Relaxed surfaces of YPaAs2 (R-3m)

Miller indices refer to the conventional cell with roughly a = 4.1 Å, c = 20.1 Å. A slab's termination, or an adsorbate's site, needn't be the most stable one. Unless it was free, the lattice is the bulk crystal's, which may come from another functional.

A (10-14) slab (12 As, 6 Pa and 6 Y atoms), relaxed in RPBE:
24
Lattice="4.1301 0 0 0 16.5188 0 0 0 21.363" pbc="T T F"
As 2.065 2.139 7.607
As 2.065 6.187 7.625
As 2.065 10.399 7.607
As 2.065 14.446 7.625
Y 0 0.027 7.898
Pa 0 4.16 7.903
Y 0 8.286 7.898
Pa 0 12.419 7.903
As 0 0.007 10.673
Y 2.065 2.065 10.682
As 0 4.124 10.69
Pa 2.065 6.195 10.682
As 0 8.266 10.673
Y 2.065 10.325 10.682
As 0 12.383 10.69
Pa 2.065 14.454 10.682
Y 0 4.104 13.465
Pa 0 8.23 13.46
Y 0 12.363 13.465
Pa 0 16.489 13.46
As 2.065 6.203 13.738
As 2.065 14.462 13.738
As 2.065 1.991 13.756
As 2.065 10.25 13.756

A (10-14) slab with H added as an adsorbate (24 As, 1 H, 12 Pa and 12 Y atoms), relaxed in RPBE with the first 32 atoms held:
49
Lattice="8.2602 0 0 0 16.5188 0 0 0 21.363" pbc="T T F"
As 2.065 2.139 6.357
As 6.195 2.139 6.357
As 2.065 6.187 6.375
As 6.195 6.187 6.375
As 2.065 10.399 6.357
As 6.195 10.399 6.357
As 2.065 14.446 6.375
As 6.195 14.446 6.375
Y 0 0.027 6.648
Y 4.13 0.027 6.648
Y 0 8.286 6.648
Y 4.13 8.286 6.648
Pa 0 4.16 6.653
Pa 4.13 4.16 6.653
Pa 0 12.419 6.653
Pa 4.13 12.419 6.653
As 0 0.007 9.423
As 4.13 0.007 9.423
Y 2.065 2.065 9.432
Y 6.195 2.065 9.432
As 0 4.124 9.44
As 4.13 4.124 9.44
Pa 2.065 6.195 9.432
Pa 6.195 6.195 9.432
As 0 8.266 9.423
As 4.13 8.266 9.423
Y 2.065 10.325 9.432
Y 6.195 10.325 9.432
As 0 12.383 9.44
As 4.13 12.383 9.44
Pa 2.065 14.454 9.432
Pa 6.195 14.454 9.432
Y 0 4.111 12.22
Y 4.13 4.118 12.215
Pa 0 8.237 12.21
Pa 4.13 8.237 12.209
Y 0 12.366 12.22
Y 4.13 12.356 12.215
Pa 4.13 16.508 12.221
As 2.084 14.458 12.446
As 6.176 14.458 12.446
Pa 0 16.51 12.354
As 2.086 2.018 12.487
As 6.174 2.018 12.487
As 2.064 6.214 12.48
As 6.197 6.214 12.48
As 2.064 10.254 12.506
As 6.196 10.254 12.506
H 0 16.435 14.395

A (10-14) slab with H added as an adsorbate (24 As, 1 H, 12 Pa and 12 Y atoms), relaxed in RPBE with the first 32 atoms held:
49
Lattice="8.2602 0 0 0 16.5188 0 0 0 21.363" pbc="T T F"
As 2.065 2.139 6.357
As 6.195 2.139 6.357
As 2.065 6.187 6.375
As 6.195 6.187 6.375
As 2.065 10.399 6.357
As 6.195 10.399 6.357
As 2.065 14.446 6.375
As 6.195 14.446 6.375
Y 0 0.027 6.648
Y 4.13 0.027 6.648
Y 0 8.286 6.648
Y 4.13 8.286 6.648
Pa 0 4.16 6.653
Pa 4.13 4.16 6.653
Pa 0 12.419 6.653
Pa 4.13 12.419 6.653
As 0 0.007 9.423
As 4.13 0.007 9.423
Y 2.065 2.065 9.432
Y 6.195 2.065 9.432
As 0 4.124 9.44
As 4.13 4.124 9.44
Pa 2.065 6.195 9.432
Pa 6.195 6.195 9.432
As 0 8.266 9.423
As 4.13 8.266 9.423
Y 2.065 10.325 9.432
Y 6.195 10.325 9.432
As 0 12.383 9.44
As 4.13 12.383 9.44
Pa 2.065 14.454 9.432
Pa 6.195 14.454 9.432
Y 4.167 4.122 12.21
Y 8.223 4.122 12.21
Pa 0.011 8.229 12.207
Pa 4.119 8.229 12.207
Y 4.167 12.339 12.21
Y 8.223 12.339 12.21
As 2.065 14.269 12.349
Pa 0.161 16.504 12.289
Pa 3.969 16.504 12.289
As 2.065 2.176 12.386
As 6.195 14.53 12.449
As 6.195 1.94 12.503
As 2.065 6.206 12.485
As 6.195 6.229 12.491
As 2.065 10.245 12.512
As 6.195 10.229 12.513
H 2.065 16.445 13.46

A (10-14) slab with H added as an adsorbate (24 As, 1 H, 12 Pa and 12 Y atoms), relaxed in RPBE with the first 32 atoms held:
49
Lattice="8.2602 0 0 0 16.5188 0 0 0 21.363" pbc="T T F"
As 2.065 2.139 6.357
As 6.195 2.139 6.357
As 2.065 6.187 6.375
As 6.195 6.187 6.375
As 2.065 10.399 6.357
As 6.195 10.399 6.357
As 2.065 14.446 6.375
As 6.195 14.446 6.375
Y 0 0.027 6.648
Y 4.13 0.027 6.648
Y 0 8.286 6.648
Y 4.13 8.286 6.648
Pa 0 4.16 6.653
Pa 4.13 4.16 6.653
Pa 0 12.419 6.653
Pa 4.13 12.419 6.653
As 0 0.007 9.423
As 4.13 0.007 9.423
Y 2.065 2.065 9.432
Y 6.195 2.065 9.432
As 0 4.124 9.44
As 4.13 4.124 9.44
Pa 2.065 6.195 9.432
Pa 6.195 6.195 9.432
As 0 8.266 9.423
As 4.13 8.266 9.423
Y 2.065 10.325 9.432
Y 6.195 10.325 9.432
As 0 12.383 9.44
As 4.13 12.383 9.44
Pa 2.065 14.454 9.432
Pa 6.195 14.454 9.432
Y 4.13 4.055 12.207
Pa 4.13 8.293 12.211
Y 0 12.365 12.218
Y 4.13 12.363 12.215
Pa 0 16.498 12.212
Pa 4.13 16.503 12.209
Y 0 4.265 12.279
Pa -0.001 8.115 12.277
As 2.226 6.212 12.353
As 6.033 6.212 12.353
As 2.043 2.003 12.513
As 6.217 2.003 12.513
As 2.039 10.246 12.513
As 6.221 10.246 12.513
As 2.067 14.468 12.483
As 6.193 14.468 12.483
H 0 6.279 13.443

A (10-14) slab with CO added as an adsorbate (24 As, 1 C, 1 O, 12 Pa and 12 Y atoms), relaxed in RPBE with the first 32 atoms held:
50
Lattice="8.2602 0 0 0 16.5188 0 0 0 21.363" pbc="T T F"
As 2.065 2.139 6.357
As 6.195 2.139 6.357
As 2.065 6.187 6.375
As 6.195 6.187 6.375
As 2.065 10.399 6.357
As 6.195 10.399 6.357
As 2.065 14.446 6.375
As 6.195 14.446 6.375
Y 0 0.027 6.648
Y 4.13 0.027 6.648
Y 0 8.286 6.648
Y 4.13 8.286 6.648
Pa 0 4.16 6.653
Pa 4.13 4.16 6.653
Pa 0 12.419 6.653
Pa 4.13 12.419 6.653
As 0 0.007 9.423
As 4.13 0.007 9.423
Y 2.065 2.065 9.432
Y 6.195 2.065 9.432
As 0 4.124 9.44
As 4.13 4.124 9.44
Pa 2.065 6.195 9.432
Pa 6.195 6.195 9.432
As 0 8.266 9.423
As 4.13 8.266 9.423
Y 2.065 10.325 9.432
Y 6.195 10.325 9.432
As 0 12.383 9.44
As 4.13 12.383 9.44
Pa 2.065 14.454 9.432
Pa 6.195 14.454 9.432
Y 4.169 4.087 12.216
Y 8.224 4.082 12.215
Y 4.179 12.404 12.219
Y 8.21 12.41 12.214
Pa 0.012 16.503 12.209
Pa 4.119 16.504 12.209
As 2.063 6.014 12.336
As 6.213 6.26 12.421
Pa 0.216 8.274 12.358
Pa 4.002 8.263 12.389
As 2.058 10.494 12.392
As 2.067 1.994 12.507
As 6.196 1.978 12.512
As 6.207 10.244 12.489
As 2.067 14.489 12.479
As 6.194 14.51 12.489
C 1.981 8.33 13.81
O 3.064 8.293 14.493
